Relaxed structures from a DFT study of randomly placed C atoms on Si sites in CoSi (P213); 6.2 per 100 lattice sites, or 12% of the Si sites

They can include metastable forms, forms that only their symmetry keeps from distorting, and reference structures, such as a clean host or a free molecule. Many lattices were held, and may come from another functional. Learned potentials proposed many of the starting structures, and made any amorphous part.

A periodic cell (12 C, 96 Co and 84 Si atoms), relaxed in PBEsol with the lattice free:
192
Lattice="-0.0545 -8.7128 -8.7451 -0.0391 -8.7237 8.7559 -13.0328 -0.0703 -0.0115" pbc="T T T"
Si -10.216 -8.08 -7.253
Si -5.878 -8.026 -7.251
Si -1.57 -8.033 -7.252
Co -7.221 -9.392 -6.056
Co -11.534 -9.434 -5.952
Co -2.87 -9.395 -5.999
Si -12.448 -11.637 -5.871
Si -12.401 -7.271 -5.916
Si -3.722 -7.302 -5.862
Si -8.024 -7.245 -5.845
Si -9.442 -9.463 -5.066
Si -5.097 -9.511 -5.146
Si -0.776 -9.404 -5.073
Co -5.984 -11.579 -5.001
Co -10.286 -7.196 -5.048
Co -1.604 -7.184 -5.021
Si -5.028 -5.126 -5.024
Co -10.297 -11.629 -4.879
Co -1.867 -11.418 -4.835
Co -5.879 -7.297 -4.762
Co -4.049 -13.031 -4.059
Co -12.531 -12.484 -3.789
Co -3.705 -8.373 -3.81
Co -8.152 -8.162 -3.766
Co -12.461 -8.125 -3.793
Co -8.28 -12.499 -3.654
Si -11.681 -10.274 -3.708
Si -7.258 -10.257 -3.728
Si -11.593 -5.891 -3.718
Si -2.911 -5.917 -3.667
Co -3.776 -3.754 -3.731
Si -7.215 -5.885 -3.629
C -2.874 -10.081 -3.547
C -10.145 -12.279 -3.012
C -5.565 -8.247 -3.027
Si -5.899 -12.421 -2.886
Si -1.581 -12.441 -2.892
Co -4.821 -10.319 -2.906
Co -0.826 -10.254 -2.867
Si -10.244 -8.076 -2.905
Si -1.524 -8.033 -2.906
Si -10.177 -3.727 -2.88
Si -1.525 -3.659 -2.896
Si -5.903 -3.616 -2.851
Co -5.135 -14.705 -2.754
Co -0.623 -14.623 -2.757
Co -9.447 -10.44 -2.798
Co -9.355 -5.94 -2.827
Co -0.686 -5.898 -2.829
Co -9.166 -14.917 -2.565
Co -4.743 -6.584 -2.551
Co -2.953 -13.81 -1.851
Co -11.195 -13.421 -1.834
Co -6.98 -9.257 -1.758
Si -12.433 -11.582 -1.553
Co -11.568 -9.385 -1.642
Co -2.87 -9.321 -1.609
Co -11.541 -5.045 -1.577
Co -2.862 -4.979 -1.587
Si -12.377 -15.965 -1.492
Si -3.825 -15.968 -1.454
Co -7.22 -13.653 -1.522
Si -3.701 -11.683 -1.54
Si -8.045 -11.55 -1.456
Si -12.424 -7.297 -1.503
Si -7.997 -7.252 -1.541
Co -7.225 -4.839 -1.522
Si -12.356 -2.909 -1.524
Si -3.691 -2.847 -1.527
C -8.095 -16.087 -1.313
C -3.588 -7.485 -1.308
C -8.187 -3.159 -1.074
Si -5.061 -5.103 -0.753
Co -6.14 -15.889 -0.651
Si -5.11 -13.795 -0.69
Si -0.824 -13.737 -0.711
Si -9.411 -9.397 -0.721
Si -5.032 -9.409 -0.733
Si -0.719 -9.441 -0.706
Co -10.281 -7.24 -0.655
Co -1.71 -7.221 -0.693
Si -9.434 -5.135 -0.684
Si -0.732 -5.049 -0.692
Co -10.112 -2.896 -0.66
Co -1.551 -2.804 -0.66
Co -10.274 -15.94 -0.602
Si -9.393 -13.75 -0.642
Co -5.885 -11.533 -0.648
Co -1.614 -11.529 -0.641
Co -1.836 -15.693 -0.475
Co -5.961 -7.163 -0.538
Co -6.526 -2.515 -0.455
Co -10.514 -11.292 -0.39
Co -12.467 -12.615 0.479
Co -3.707 -8.099 0.54
Co -8.12 -16.891 0.586
Co -12.496 -16.839 0.607
Co -3.849 -16.819 0.632
Co -3.655 -12.674 0.614
Co -12.39 -8.357 0.634
Co -8.073 -8.132 0.606
Si -2.897 -5.842 0.642
Co -12.401 -3.769 0.619
Co -3.806 -3.722 0.556
Si -2.908 -1.511 0.643
Si -11.593 -14.618 0.674
Si -7.273 -14.561 0.707
Co -8.104 -12.417 0.657
Si -2.873 -10.283 0.697
Si -7.207 -10.22 0.666
Si -11.574 -5.932 0.682
Si -7.228 -5.899 0.723
Co -8.155 -3.857 0.682
Si -11.52 -1.56 0.655
C -7.362 -1.303 0.813
C -2.997 -14.556 0.907
C -11.526 -10.159 0.921
Si -5.924 -3.661 1.44
Co -4.943 -14.659 1.518
Si -10.274 -12.41 1.491
Si -5.843 -12.434 1.498
Si -1.459 -12.407 1.524
Co -4.975 -10.295 1.528
Si -10.173 -8.08 1.491
Si -5.822 -8.054 1.507
Si -1.476 -8.072 1.5
Co -0.642 -5.944 1.508
Si -1.515 -3.647 1.474
Co -9.203 -1.59 1.509
Co -5.051 -1.588 1.469
Co -0.645 -1.552 1.538
Co -9.377 -14.655 1.563
Co -0.718 -14.625 1.564
Co -9.345 -10.29 1.572
Co -9.361 -5.96 1.575
Co -4.993 -5.85 1.638
Si -10.228 -3.716 1.551
Co -0.196 -10.528 1.757
Co -2.888 -13.81 2.736
Co -2.744 -4.972 2.693
Co -7.151 -13.789 2.843
Co -11.616 -13.638 2.818
Co -11.455 -9.383 2.764
Co -7.132 -9.386 2.821
Co -2.816 -9.361 2.785
Co -11.525 -5.057 2.843
Si -3.755 -2.926 2.833
Si -8.033 -11.614 2.865
Si -3.69 -11.626 2.863
Si -12.379 -7.287 2.882
Si -8.012 -7.262 2.862
Si -3.617 -7.174 2.851
Co -7.075 -5.034 2.876
Si -8.045 -2.95 2.908
C -12.267 -11.782 3.029
C -5.198 -5.174 3.449
Si -9.441 -13.799 3.68
Si -0.792 -13.767 3.687
Co -10.401 -11.586 3.7
Co -5.893 -11.561 3.734
Co -1.601 -11.523 3.724
Si -9.392 -9.483 3.7
Si -5.025 -9.386 3.681
Si -0.676 -9.4 3.695
Co -1.55 -7.167 3.739
Co -5.846 -7.053 3.686
Si -9.379 -5.142 3.727
Si -0.765 -5.05 3.726
Co -10.241 -7.223 3.761
Co -12.471 -12.451 4.881
Co -8.12 -12.493 4.948
Co -8.092 -8.141 4.921
Si -2.896 -10.18 5.037
Co -12.423 -8.129 5.031
Co -3.725 -7.929 5.002
Si -7.255 -10.267 5.107
Si -11.579 -10.242 5.069
Si -11.511 -5.895 5.069
Si -7.225 -5.892 5.103
C -3.339 -5.985 5.252
Si -5.906 -8.048 5.784
Co -9.347 -10.355 5.944
Co -5.046 -10.25 5.94
Co -0.687 -10.24 5.928
Si -10.185 -8.134 5.893
Si -1.558 -7.941 5.903
Co -7.287 -9.101 7.122
Co -11.534 -9.428 7.22
Co -2.865 -9.331 7.183
Si -9.382 -9.485 8.03
Si -5.181 -9.395 8.067
Si -0.75 -9.363 8.067

A periodic cell (12 C, 96 Co and 84 Si atoms), relaxed in PBEsol with the lattice free:
192
Lattice="4.3567 -8.6973 4.3217 13.0759 4.3609 0.0185 0.0005 4.4151 13.0975" pbc="T T T"
Co 4.962 0.679 0.53
Si 10.221 2.925 0.677
Si 7.217 0.701 1.444
Co 3.698 -1.513 1.524
Si 2.87 0.728 1.513
Si 11.567 0.747 1.465
Co 8.108 2.795 1.535
Co 12.41 2.838 1.562
Co 10.207 -0.626 2.533
Co 5.917 -0.609 2.739
Si 5.05 -2.844 2.796
Co 1.551 -0.606 2.829
Co 14.61 -0.571 2.829
Si 9.372 -2.861 2.867
Si 5.091 1.512 2.861
Si 9.418 1.497 2.852
Si 13.745 1.538 2.882
Co 10.274 3.723 2.859
Si 3.72 -4.995 3.623
Co 7.196 -2.778 3.633
Si 8.061 -0.702 3.557
Si 8.104 -5.02 3.67
Co 2.816 -2.792 3.723
Co 15.915 -2.719 3.748
Si 3.68 -0.653 3.663
Si 12.33 -0.608 3.694
Co 2.872 1.706 3.732
Si 8.055 3.65 3.702
Si 12.393 3.689 3.72
Co 7.198 1.48 3.847
Co 11.295 -2.52 3.911
Co 11.511 1.534 3.891
Co 5.051 -3.681 4.944
Co 13.72 -3.682 4.943
Co 9.266 0.566 4.94
Co 5.001 -8.041 4.973
Si 5.91 -5.78 5.027
Si 10.22 -5.795 5.037
Co 9.351 -3.71 4.989
Si 5.909 -1.448 4.954
Si 14.592 -1.421 5.035
Co 0.627 0.651 5.003
Co 4.96 0.656 4.955
Si 5.81 2.839 5.03
Si 1.489 -1.48 5.052
C 10.108 -1.313 5.104
Co 13.602 0.698 5.053
Si 10.18 2.855 5.11
C 7.421 0.75 5.692
C 11.762 0.793 5.704
Si 2.907 -3.63 5.845
Si 7.258 -3.557 5.817
Si 11.591 -3.615 5.847
Si 15.949 -3.62 5.845
Co 8.31 -1.49 5.823
Co 3.781 -5.833 5.888
Co 3.778 -1.493 5.9
Co 12.53 -1.529 5.919
Si 2.853 0.702 5.861
Co 8.037 2.657 5.919
Si 11.585 5.067 5.889
Co 8.105 -5.804 6.016
Co 12.395 2.729 6.027
Co 3.702 2.803 5.957
Co 10.523 -0.382 6.76
Co 6.225 -0.379 6.88
Co 10.351 -4.995 7.135
Co 5.841 3.87 7.106
Si 5.071 -7.16 7.202
Co 6.08 -4.913 7.213
Si 5.122 -2.784 7.184
Si 9.442 -2.842 7.155
Si 13.781 -2.827 7.221
Co 1.519 -0.638 7.152
Co 14.662 -0.585 7.171
Si 0.627 1.49 7.234
Si 5.083 1.533 7.207
Si 9.478 1.546 7.272
Si 13.809 1.519 7.279
Co 10.422 3.714 7.251
C 7.942 -5.131 7.89
C 12.346 3.519 7.887
Si 3.722 -4.989 8.013
Si 3.677 -0.629 8.018
Si 8.171 -0.613 7.974
Si 12.408 -0.608 8.006
Si 3.615 3.677 8.035
Si 8.022 3.679 8.015
Co 2.882 -2.768 8.055
Co 11.508 -2.756 8.06
Co 15.906 -2.771 8.082
Co 7.191 -2.627 8.059
Co 2.762 1.54 8.111
Co 11.47 5.968 8.083
Co 7.203 1.588 8.155
Co 11.601 1.751 8.231
Co 9.084 -3.954 9.023
Co 13.435 4.721 9.184
Co 5.017 -3.668 9.335
Co 5.022 0.645 9.338
Co 13.697 0.64 9.346
Co 9.308 4.99 9.312
Si 5.849 -5.814 9.412
Co 13.707 -3.717 9.358
Si 5.902 -1.451 9.409
Si 10.25 -1.492 9.412
Si 14.577 -1.45 9.416
Co 9.379 0.622 9.402
Si 14.552 2.814 9.435
Si 1.442 2.886 9.396
Si 5.832 2.912 9.39
Si 10.202 2.88 9.534
Si 11.56 -3.678 10.126
Si 7.202 -3.691 10.197
Si 2.834 0.683 10.203
Si 15.934 0.734 10.211
Si 7.203 5.075 10.189
Si 11.51 5.055 10.187
Co 3.726 -1.515 10.264
Co 12.425 -1.515 10.267
Co 16.781 -1.481 10.254
Si 7.248 0.672 10.254
Si 11.569 0.684 10.297
Co 3.706 2.83 10.265
Co 8.033 2.837 10.319
Co 12.445 7.131 10.281
Co 8.341 -1.797 10.463
Co 12.661 2.534 10.671
Co 5.83 -4.96 11.537
Co 5.932 -0.618 11.55
Co 1.498 3.761 11.521
Co 14.607 3.784 11.548
Co 5.778 3.917 11.507
Co 10.157 3.921 11.538
Si 5.002 -2.83 11.593
Si 13.739 -2.834 11.557
Co 10.26 -0.58 11.617
Co 14.528 -0.42 11.555
Si 5.034 1.528 11.596
Si 13.707 5.854 11.568
C 9.537 -2.9 11.697
Si 9.291 1.51 11.677
C 9.479 5.737 11.672
C 13.868 1.464 11.783
Co 11.419 -2.794 12.345
Si 3.638 -0.657 12.399
Si 12.336 -0.675 12.442
Si 16.691 -0.646 12.391
Co 2.773 1.586 12.432
Si 3.608 3.722 12.4
Si 7.915 3.731 12.37
Co 6.958 5.947 12.413
Co 11.325 6.008 12.373
Si 12.389 8.127 12.39
Co 7.086 -2.809 12.496
Si 8.051 -0.785 12.474
Si 12.318 3.774 12.469
Co 7.14 1.51 12.615
Co 15.745 1.571 12.55
Co 11.121 1.907 12.793
Co 9.352 -3.651 13.453
Co 13.553 0.776 13.563
Co 9.319 5.031 13.578
Si 14.579 -1.401 13.734
Co 4.929 0.653 13.709
Si 5.803 2.918 13.737
Co 13.676 5.107 13.73
Co 4.777 -3.659 13.764
Si 5.834 -1.466 13.765
Si 10.298 -1.449 13.835
Si 1.473 2.937 13.766
Si 14.501 2.981 13.788
C 10.009 3.111 13.832
Co 9.113 0.563 13.854
C 16.022 0.939 14.49
Co 8.143 2.807 14.523
Si 7.23 -3.666 14.568
Co 3.639 -1.586 14.612
Si 2.844 0.755 14.576
C 7.35 0.914 14.566
Si 11.552 0.827 14.668
Co 12.442 2.925 14.696
Co 8.391 -1.81 14.896
Co 12.683 -1.687 14.883
Co 14.857 -0.207 15.587
Co 6.145 -0.421 15.691
Si 5.07 -2.754 15.947
Co 10.348 -0.508 15.912
Si 13.743 1.659 15.969
C 9.469 -2.917 16.104
Co 7.143 -2.703 16.826
Si 12.427 -0.604 16.783

A periodic cell (12 C, 96 Co and 84 Si atoms), relaxed in PBEsol with the lattice free:
192
Lattice="-0.0331 -8.6956 -8.7064 -0.0005 -8.7019 8.7126 -13.1179 -4.3746 -0.0229" pbc="T T T"
Co -12.542 -12.438 -8.103
Si -2.928 -10.211 -8.048
C -10.247 -12.239 -7.427
Co -9.509 -10.406 -7.17
Co -5.111 -10.395 -7.195
Si -1.538 -8.009 -7.244
Co -0.683 -10.234 -7.132
Co -11.324 -13.496 -6.145
Si -8.069 -11.602 -5.878
Si -12.42 -11.547 -5.885
Co -7.238 -9.367 -5.898
Co -2.921 -9.208 -5.947
Si -3.743 -11.536 -5.831
C -3.572 -7.395 -5.688
Si -9.333 -13.734 -5.178
Si -5.132 -13.68 -5.093
Si -5.116 -9.395 -5.086
Co -5.972 -11.525 -4.999
Si -9.45 -9.409 -5.036
Si -0.705 -9.31 -5.047
Co -1.701 -7.171 -5.043
Co -10.263 -11.498 -4.932
Co -5.981 -7.097 -4.91
Co -1.782 -11.248 -4.812
Co -12.494 -16.749 -3.765
Co -8.003 -12.624 -3.758
Co -12.443 -12.424 -3.784
Co -3.712 -8.137 -3.84
Si -11.569 -14.511 -3.734
Si -2.909 -14.543 -3.678
Co -3.754 -12.433 -3.728
Si -11.627 -10.186 -3.664
Si -7.26 -10.24 -3.67
Co -12.683 -8.067 -3.674
Co -8.139 -8.094 -3.714
Si -2.907 -5.806 -3.725
C -3.026 -10.065 -3.607
C -7.33 -14.534 -3.499
Si -10.246 -16.733 -2.874
Co -9.243 -14.608 -2.895
Si -10.171 -12.388 -2.876
Si -5.828 -12.38 -2.881
Si -1.53 -12.328 -2.853
Co -4.872 -10.226 -2.896
Si -10.283 -8.017 -2.873
Si -1.47 -7.994 -2.891
Co -5.019 -14.649 -2.838
Co -0.678 -14.569 -2.807
Co -0.573 -10.203 -2.82
Si -5.885 -8.021 -2.848
Co -5.052 -5.946 -2.755
Co -0.623 -5.896 -2.785
Co -9.366 -10.212 -2.671
C -1.349 -3.455 -2.716
Co -7.175 -13.798 -1.681
Co -2.832 -9.361 -1.727
Co -2.747 -4.892 -1.684
Co -11.573 -18.049 -1.56
Co -11.502 -13.674 -1.572
Co -7.128 -9.367 -1.59
Si -3.711 -2.921 -1.611
Co -7.218 -18.154 -1.517
Si -8.07 -15.995 -1.492
Si -12.426 -15.903 -1.531
Si -3.721 -15.929 -1.499
Co -2.837 -13.709 -1.53
Si -12.386 -11.562 -1.514
Si -8.001 -11.616 -1.503
Si -3.679 -11.579 -1.513
Co -11.451 -9.362 -1.491
Si -12.434 -7.261 -1.47
Si -8.161 -7.263 -1.496
Si -3.674 -7.189 -1.541
Co -7.333 -4.77 -1.491
C -9.547 -9.523 -0.833
Si -9.522 -5.08 -0.75
Si -5.099 -18.137 -0.693
Co -10.289 -15.882 -0.653
Si -9.393 -13.764 -0.704
Si -5.048 -13.779 -0.716
Si -0.717 -13.716 -0.672
Co -5.879 -11.558 -0.676
Co -1.56 -11.473 -0.659
Si -5.068 -9.374 -0.71
Si -0.691 -9.35 -0.717
Co -1.551 -7.146 -0.663
Si -5.108 -5.035 -0.691
Si -0.67 -5.022 -0.676
Co -1.581 -2.838 -0.702
Si -9.465 -18.131 -0.648
Co -5.94 -15.88 -0.62
Co -1.594 -15.861 -0.648
Co -10.201 -11.389 -0.599
Co -10.325 -7.187 -0.634
Co -10.412 -20.249 -0.533
Co -6.205 -6.965 -0.509
Co -6.008 -2.866 -0.541
Co -8.417 -8.467 0.387
C -7.454 -5.532 0.482
Co -8.316 -3.663 0.467
Co -12.513 -16.759 0.62
Co -3.804 -16.811 0.6
Co -8.054 -12.519 0.612
Co -3.766 -12.457 0.634
Co -12.474 -12.429 0.609
Co -3.747 -8.061 0.556
Si -11.608 -5.86 0.643
Si -2.866 -5.813 0.641
Co -3.839 -3.706 0.62
Si -11.703 -18.892 0.681
Si -7.341 -18.918 0.713
Co -8.144 -16.799 0.666
Si -11.628 -14.556 0.653
Si -7.213 -14.6 0.72
Si -2.894 -14.577 0.742
Si -7.207 -10.285 0.669
Si -11.591 -10.229 0.74
Si -2.884 -10.186 0.665
Co -12.474 -8.096 0.654
C -5.667 -3.602 1.296
Co -9.148 -5.927 1.387
Si -10.29 -16.746 1.496
Si -5.883 -16.741 1.536
Co -9.388 -14.618 1.541
Si -10.241 -12.427 1.5
Si -5.835 -12.39 1.472
Si -1.53 -12.333 1.478
Co -5.026 -10.216 1.499
Co -0.666 -10.241 1.55
Si -10.247 -8.057 1.504
Si -1.517 -8.021 1.488
Si -5.927 -7.947 1.46
Co -4.913 -5.936 1.541
Si -1.527 -3.637 1.502
Co -0.68 -14.588 1.571
Co -0.658 -5.874 1.555
Co -9.092 -10.575 1.841
Co -4.744 -14.819 2.038
Co -6.967 -4.768 2.154
Co -11.618 -18.035 2.834
Co -11.635 -13.733 2.802
Co -7.037 -13.676 2.832
Co -2.73 -13.553 2.82
Co -11.542 -9.358 2.827
Co -2.84 -9.349 2.798
Co -7.167 -9.247 2.761
Si -12.406 -7.173 2.845
Si -8.079 -7.229 2.791
Co -2.804 -4.94 2.816
Si -12.492 -15.921 2.875
Si -8.077 -15.915 2.879
C -7.88 -11.744 2.893
Si -12.464 -11.59 2.854
Si -3.762 -11.539 2.871
Si -3.704 -7.214 2.875
Si -9.487 -13.763 3.636
Co -6.107 -11.448 3.603
Si -5.098 -9.37 3.622
Co -10.332 -15.899 3.721
C -5.229 -13.977 3.693
Si -0.739 -13.744 3.723
Si -0.779 -9.452 3.739
Si -9.396 -9.443 3.72
Co -1.574 -7.176 3.729
Co -10.251 -7.138 3.673
Si -0.697 -5.004 3.695
Co -10.37 -11.536 3.76
Co -6.158 -6.926 3.85
Co -1.996 -11.363 4.356
Co -4.176 -12.729 4.693
Co -8.123 -12.404 4.721
Si -11.661 -14.571 5.015
Co -12.518 -12.459 4.982
Si -7.254 -10.183 5.016
Co -3.725 -8.213 4.982
Co -8.107 -8.081 4.988
Si -7.284 -14.514 5.106
Si -11.61 -10.222 5.053
C -3.081 -10.056 5.211
Si -10.232 -12.414 5.845
Si -6.011 -12.341 5.813
Co -4.948 -10.293 5.819
Si -5.898 -8.053 5.84
Co -9.409 -14.6 5.865
Si -1.5 -8.022 5.857
Co -0.634 -10.307 5.976
Co -9.23 -10.449 6.059
Co -2.857 -9.41 7.042
Co -11.613 -13.711 7.141
Si -12.448 -11.578 7.193
C -7.923 -11.52 7.459
Si -0.722 -9.382 8.042
